Relaxed structures: I4/mcm Hf2Ge(101) on P63/mmc Zr2InN(0001)

4 cells of Hf2Ge(101) on 12 of Zr2InN(0001), with [010] along [11-20]; the film is strained by +1.4% and −0.1% in the plane and −0.1% along its normal. The learned potential PET-MAD placed the film on the substrate, for up to three pairs of terminations. DFT then relaxed up to 6 Å on each side of the interface, with the rest of the substrate held and the rest of the film rigid, and the same atoms of each slab alone.

The interface (24 Ge, 48 Hf, 24 In, 24 N and 48 Zr atoms), relaxed in r2SCAN+rVV10:
168
Lattice="-6.5708 0 0 0 -17.0714 0 0 0 40.32" pbc="T T F"
In -3.29 -15.186 7.433
In -0.005 -15.186 7.433
In -4.933 -12.341 7.433
In -1.647 -12.341 7.433
In -3.29 -9.495 7.433
In -0.005 -9.495 7.433
In -4.933 -6.65 7.433
In -1.647 -6.65 7.433
In -3.29 -3.805 7.433
In -0.005 -3.805 7.433
In -4.933 -0.96 7.433
In -1.647 -0.96 7.433
Zr -4.931 -16.123 9.928
Zr -1.645 -16.123 9.928
Zr -3.288 -13.278 9.928
Zr -0.003 -13.278 9.928
Zr -4.931 -10.433 9.928
Zr -1.645 -10.433 9.928
Zr -3.288 -7.587 9.928
Zr -0.003 -7.587 9.928
Zr -4.931 -4.742 9.928
Zr -1.645 -4.742 9.928
Zr -3.288 -1.897 9.928
Zr -0.003 -1.897 9.928
N -4.928 -14.227 11.15
N -1.643 -14.227 11.15
N -3.286 -11.381 11.15
N 0 -11.381 11.15
N -4.928 -8.536 11.15
N -1.643 -8.536 11.15
N -3.286 -5.691 11.15
N 0 -5.691 11.15
N -4.928 -2.846 11.15
N -1.643 -2.846 11.15
N -3.286 -0.001 11.15
N 0 -0.001 11.15
Zr -3.285 -15.175 12.42
Zr 0 -15.175 12.42
Zr -4.928 -12.329 12.42
Zr -1.643 -12.329 12.42
Zr -3.285 -9.484 12.42
Zr 0 -9.484 12.42
Zr -4.928 -6.639 12.42
Zr -1.643 -6.639 12.42
Zr -3.285 -3.794 12.42
Zr 0 -3.794 12.42
Zr -4.928 -0.948 12.42
Zr -1.643 -0.948 12.42
In -4.928 -16.123 14.889
In -1.643 -16.123 14.889
In -3.285 -13.278 14.889
In 0 -13.278 14.889
In -4.928 -10.432 14.889
In -1.643 -10.432 14.889
In -3.285 -7.587 14.889
In 0 -7.587 14.889
In -4.928 -4.742 14.889
In -1.643 -4.742 14.889
In -3.285 -1.897 14.889
In 0 -1.897 14.889
Zr -3.29 -9.495 17.349
Zr -0.003 -9.487 17.344
Zr -4.933 -6.611 17.323
Zr -1.639 -6.642 17.308
Zr -4.924 -0.958 17.34
Zr -3.272 -15.168 17.385
Zr -0.027 -15.165 17.376
Zr -4.926 -12.331 17.408
Zr -1.662 -12.325 17.407
Zr -6.553 -3.804 17.352
Zr -3.301 -3.812 17.363
Zr -1.662 -0.947 17.352
N -0.077 -17.059 18.533
N -4.935 -8.518 18.536
N -1.63 -2.87 18.526
N -4.9 -14.215 18.611
N -0.034 -11.368 18.581
N -1.621 -8.546 18.566
N -6.558 -5.659 18.574
N -3.331 -5.666 18.563
N -4.893 -2.883 18.599
N -3.269 -0.01 18.581
N -1.657 -14.243 18.669
N -3.304 -11.374 18.654
Zr -4.967 -16.165 19.71
Zr -3.261 -7.546 19.701
Zr -6.531 -1.897 19.749
Zr -6.547 -7.522 19.767
Zr -1.662 -4.761 19.818
Zr -3.234 -1.94 19.842
Zr -6.55 -13.289 19.872
Zr -5.007 -10.365 19.877
Zr -1.687 -10.364 19.909
Zr -1.683 -16.198 20.011
Zr -3.245 -13.294 20.004
Zr -5.031 -4.727 20.094
Ge -6.474 -9.009 22.11
Ge -6.425 -0.204 22.094
Hf -4.408 -7.139 22.236
Ge -3.154 -4.393 22.181
Hf -0.728 -3.092 22.246
Hf -4.018 -15.689 22.298
Hf -0.749 -11.708 22.326
Ge -3.061 -13.059 22.626
Hf -0.882 -6.272 22.649
Hf -0.811 -14.789 22.788
Hf -4.066 -10.553 22.826
Hf -4.272 -1.902 22.806
Hf -2.053 -0.344 24.046
Hf -2.025 -8.943 24.076
Hf -5.337 -4.65 24.091
Hf -5.332 -13.204 24.175
Ge -3.04 -6.281 24.44
Ge -6.305 -10.553 24.539
Ge -6.389 -1.993 24.532
Ge -3.013 -14.778 24.582
Hf -5.344 -16.451 24.818
Hf -5.372 -7.941 24.844
Hf -2.107 -3.637 24.835
Hf -2.026 -12.166 24.982
Hf -0.78 -14.867 26.203
Hf -4.081 -10.55 26.193
Hf -0.821 -6.308 26.155
Hf -4.109 -2.037 26.165
Ge -3.073 -16.498 26.538
Ge -3.08 -7.932 26.507
Ge -6.379 -3.675 26.521
Ge -6.332 -12.202 26.571
Hf -0.818 -9.584 26.931
Hf -4.1 -5.323 26.906
Hf -0.818 -1.055 26.945
Hf -4.09 -13.874 26.977
Hf -5.342 -16.504 28.216
Hf -2.057 -12.236 28.216
Hf -5.342 -7.968 28.216
Hf -2.057 -3.7 28.216
Ge -6.363 -13.884 28.616
Ge -3.078 -9.616 28.616
Ge -6.363 -5.349 28.616
Ge -3.078 -1.081 28.616
Hf -2.052 -15.535 28.991
Hf -5.338 -11.267 28.991
Hf -2.052 -6.999 28.991
Hf -5.338 -2.731 28.991
Hf -4.098 -13.931 30.284
Hf -0.813 -9.663 30.284
Hf -4.098 -5.395 30.284
Hf -0.813 -1.127 30.284
Ge -6.372 -15.582 30.638
Ge -3.087 -11.315 30.638
Ge -6.372 -7.047 30.638
Ge -3.087 -2.779 30.638
Hf -0.808 -12.92 31.092
Hf -4.093 -8.652 31.092
Hf -0.808 -4.384 31.092
Hf -4.093 -0.116 31.092
Hf -2.074 -15.441 32.222
Hf -5.359 -11.173 32.222
Hf -2.074 -6.905 32.222
Hf -5.359 -2.637 32.222
Hf -5.243 -14.666 32.943
Ge -3.158 -12.928 32.876
Hf -1.958 -10.399 32.943
Ge -6.443 -8.66 32.876
Hf -5.243 -6.131 32.943
Ge -3.158 -4.392 32.876
Hf -1.958 -1.863 32.943
Ge -6.443 -0.124 32.876

The strained slab of I4/mcm Hf2Ge(101) alone (24 Ge and 48 Hf atoms), relaxed in r2SCAN+rVV10:
72
Lattice="-6.5708 0 0 0 -17.0714 0 0 0 24" pbc="T T F"
Hf -4.095 -15.782 6.643
Hf -0.81 -11.514 6.643
Hf -4.095 -7.247 6.643
Hf -0.81 -2.979 6.643
Ge -3.062 -13.109 6.652
Ge -6.347 -8.841 6.652
Ge -3.062 -4.573 6.652
Ge -6.347 -0.305 6.652
Hf -0.821 -14.84 7.348
Hf -4.106 -10.572 7.348
Hf -0.821 -6.304 7.348
Hf -4.106 -2.037 7.348
Hf -5.342 -13.144 8.475
Hf -2.057 -8.877 8.475
Hf -5.342 -4.609 8.475
Hf -2.057 -0.341 8.475
Ge -3.067 -14.755 8.933
Ge -6.353 -10.487 8.933
Ge -3.068 -6.219 8.933
Ge -6.353 -1.952 8.933
Hf -5.339 -16.414 9.276
Hf -2.054 -12.146 9.276
Hf -5.339 -7.878 9.276
Hf -2.054 -3.611 9.276
Hf -0.815 -14.822 10.585
Hf -4.1 -10.554 10.585
Hf -0.815 -6.286 10.585
Hf -4.1 -2.018 10.585
Ge -3.075 -16.461 10.945
Ge -6.36 -12.193 10.945
Ge -3.075 -7.926 10.945
Ge -6.36 -3.658 10.945
Hf -4.108 -13.862 11.372
Hf -0.823 -9.594 11.372
Hf -4.108 -5.326 11.372
Hf -0.823 -1.058 11.372
Hf -5.354 -16.486 12.627
Hf -2.069 -12.219 12.627
Hf -5.354 -7.951 12.627
Hf -2.069 -3.683 12.627
Ge -6.376 -13.867 13.027
Ge -3.09 -9.599 13.027
Ge -6.376 -5.331 13.027
Ge -3.09 -1.063 13.027
Hf -2.065 -15.517 13.402
Hf -5.35 -11.249 13.402
Hf -2.065 -6.982 13.402
Hf -5.35 -2.714 13.402
Hf -4.111 -13.914 14.695
Hf -0.826 -9.646 14.695
Hf -4.111 -5.378 14.695
Hf -0.826 -1.11 14.695
Ge -6.384 -15.565 15.049
Ge -3.099 -11.297 15.049
Ge -6.384 -7.029 15.049
Ge -3.099 -2.762 15.049
Hf -0.82 -12.902 15.503
Hf -4.106 -8.635 15.503
Hf -0.82 -4.367 15.503
Hf -4.106 -0.099 15.503
Hf -2.086 -15.423 16.634
Hf -5.371 -11.155 16.634
Hf -2.086 -6.888 16.634
Hf -5.371 -2.62 16.634
Ge -3.17 -12.91 17.287
Ge -6.455 -8.643 17.287
Ge -3.17 -4.375 17.287
Ge -6.455 -0.107 17.287
Hf -5.256 -14.649 17.354
Hf -1.97 -10.381 17.354
Hf -5.256 -6.114 17.354
Hf -1.97 -1.846 17.354

The interface (24 Ge, 48 Hf, 24 In, 24 N and 48 Zr atoms), relaxed in r2SCAN+rVV10:
168
Lattice="-6.5708 0 0 0 -17.0714 0 0 0 38.4" pbc="T T F"
Zr -6.562 -15.177 6.524
Zr -3.276 -15.177 6.524
Zr -4.919 -12.332 6.524
Zr -1.633 -12.332 6.524
Zr -6.562 -9.486 6.524
Zr -3.276 -9.486 6.524
Zr -4.919 -6.641 6.524
Zr -1.633 -6.641 6.524
Zr -6.562 -3.796 6.524
Zr -3.276 -3.796 6.524
Zr -4.919 -0.951 6.524
Zr -1.633 -0.951 6.524
N -4.922 -14.227 7.822
N -1.637 -14.227 7.822
N -6.565 -11.382 7.822
N -3.279 -11.382 7.822
N -4.922 -8.537 7.822
N -1.637 -8.537 7.822
N -6.565 -5.691 7.822
N -3.279 -5.691 7.822
N -4.922 -2.846 7.822
N -1.637 -2.846 7.822
N -6.565 -0.001 7.822
N -3.279 -0.001 7.822
Zr -4.924 -16.124 9.012
Zr -1.638 -16.124 9.012
Zr -6.566 -13.278 9.012
Zr -3.281 -13.278 9.012
Zr -4.924 -10.433 9.012
Zr -1.638 -10.433 9.012
Zr -6.566 -7.588 9.012
Zr -3.281 -7.588 9.012
Zr -4.924 -4.743 9.012
Zr -1.638 -4.743 9.012
Zr -6.566 -1.898 9.012
Zr -3.281 -1.898 9.012
In -3.285 -15.175 11.478
In 0 -15.175 11.478
In -4.928 -12.329 11.478
In -1.643 -12.329 11.478
In -3.285 -9.484 11.478
In 0 -9.484 11.478
In -4.928 -6.639 11.478
In -1.643 -6.639 11.478
In -3.285 -3.794 11.478
In 0 -3.794 11.478
In -4.928 -0.948 11.478
In -1.643 -0.948 11.478
Zr -4.928 -16.123 13.946
Zr -1.643 -16.123 13.946
Zr -3.285 -13.278 13.946
Zr 0 -13.278 13.946
Zr -4.928 -10.432 13.946
Zr -1.643 -10.432 13.946
Zr -3.285 -7.587 13.946
Zr 0 -7.587 13.946
Zr -4.928 -4.742 13.946
Zr -1.643 -4.742 13.946
Zr -3.285 -1.897 13.946
Zr 0 -1.897 13.946
N -6.562 -17.069 15.197
N -3.241 -17.054 15.175
N -4.917 -14.258 15.215
N -1.643 -14.232 15.192
N -6.541 -11.383 15.203
N -3.264 -11.401 15.192
N -4.958 -8.506 15.194
N -1.644 -8.53 15.198
N -3.291 -5.699 15.192
N 0 -5.69 15.196
N -4.955 -2.859 15.193
N -1.659 -2.835 15.218
Zr -1.595 -12.335 16.433
Zr -3.321 -9.487 16.373
Zr -4.882 -0.938 16.368
Zr -3.249 -15.197 16.491
Zr -0.017 -15.169 16.475
Zr -4.876 -12.353 16.451
Zr -0.018 -9.484 16.459
Zr -4.917 -6.621 16.487
Zr -1.653 -6.646 16.467
Zr -3.338 -3.801 16.462
Zr -0.04 -3.808 16.471
Zr -1.601 -0.921 16.491
In -4.971 -16.26 18.815
In -1.936 -10.412 18.801
In -6.177 -1.854 18.759
In -2.857 -13.37 18.896
In -4.999 -10.52 18.875
In -3.318 -7.847 18.878
In -6.533 -7.561 18.901
In -3.115 -1.991 18.855
In -6.302 -13.268 19.004
In -2.052 -4.95 18.967
In -5.489 -4.661 19.237
In -1.99 -16.347 19.591
Hf -0.366 -10.868 21.127
Hf -4.159 -14.711 21.17
Hf -4.048 -6.372 21.192
Hf -0.888 -2.118 21.204
Ge -6.307 -16.452 21.363
Ge -2.97 -12.123 21.383
Ge -3.115 -3.68 21.364
Ge -6.34 -7.994 21.472
Hf -4.138 -1.061 21.596
Hf -4.014 -9.574 21.694
Hf -0.787 -5.418 21.807
Hf -0.743 -13.895 21.868
Hf -2.034 -16.539 22.979
Hf -5.313 -3.761 23.044
Hf -1.988 -7.995 23.123
Hf -5.218 -12.269 23.157
Ge -6.271 -1.091 23.439
Ge -2.965 -13.889 23.478
Ge -6.24 -9.636 23.491
Ge -2.993 -5.354 23.489
Hf -5.259 -15.528 23.837
Hf -1.92 -11.278 23.847
Hf -1.989 -2.736 23.843
Hf -5.27 -6.999 23.87
Hf -0.721 -13.927 25.149
Hf -3.978 -9.674 25.139
Hf -0.736 -5.391 25.14
Hf -4.028 -1.118 25.123
Ge -2.981 -15.585 25.495
Ge -6.26 -11.301 25.535
Ge -2.997 -7.033 25.53
Ge -6.283 -2.766 25.494
Hf -4.003 -12.966 25.918
Hf -0.734 -8.698 25.917
Hf -4.029 -4.409 25.896
Hf -0.733 -0.163 25.896
Hf -5.262 -15.601 27.183
Hf -1.976 -11.333 27.183
Hf -5.262 -7.065 27.183
Hf -1.976 -2.797 27.183
Ge -6.283 -12.981 27.583
Ge -2.998 -8.713 27.583
Ge -6.283 -4.446 27.583
Ge -2.998 -0.178 27.583
Hf -1.972 -14.632 27.958
Hf -5.258 -10.364 27.958
Hf -1.972 -6.096 27.958
Hf -5.258 -1.828 27.958
Hf -4.018 -13.028 29.252
Hf -0.733 -8.76 29.252
Hf -4.018 -4.492 29.252
Hf -0.733 -0.224 29.252
Ge -6.292 -14.679 29.605
Ge -3.006 -10.412 29.605
Ge -6.292 -6.144 29.605
Ge -3.006 -1.876 29.605
Hf -4.013 -16.285 30.059
Hf -0.728 -12.017 30.059
Hf -4.013 -7.749 30.059
Hf -0.728 -3.481 30.059
Hf -1.993 -14.538 31.19
Hf -5.279 -10.27 31.19
Hf -1.993 -6.002 31.19
Hf -5.279 -1.734 31.19
Ge -6.363 -16.293 31.843
Ge -3.078 -12.025 31.843
Ge -6.363 -7.757 31.843
Ge -3.078 -3.489 31.843
Hf -5.163 -13.764 31.91
Hf -1.878 -9.496 31.91
Hf -5.163 -5.228 31.91
Hf -1.878 -0.96 31.91
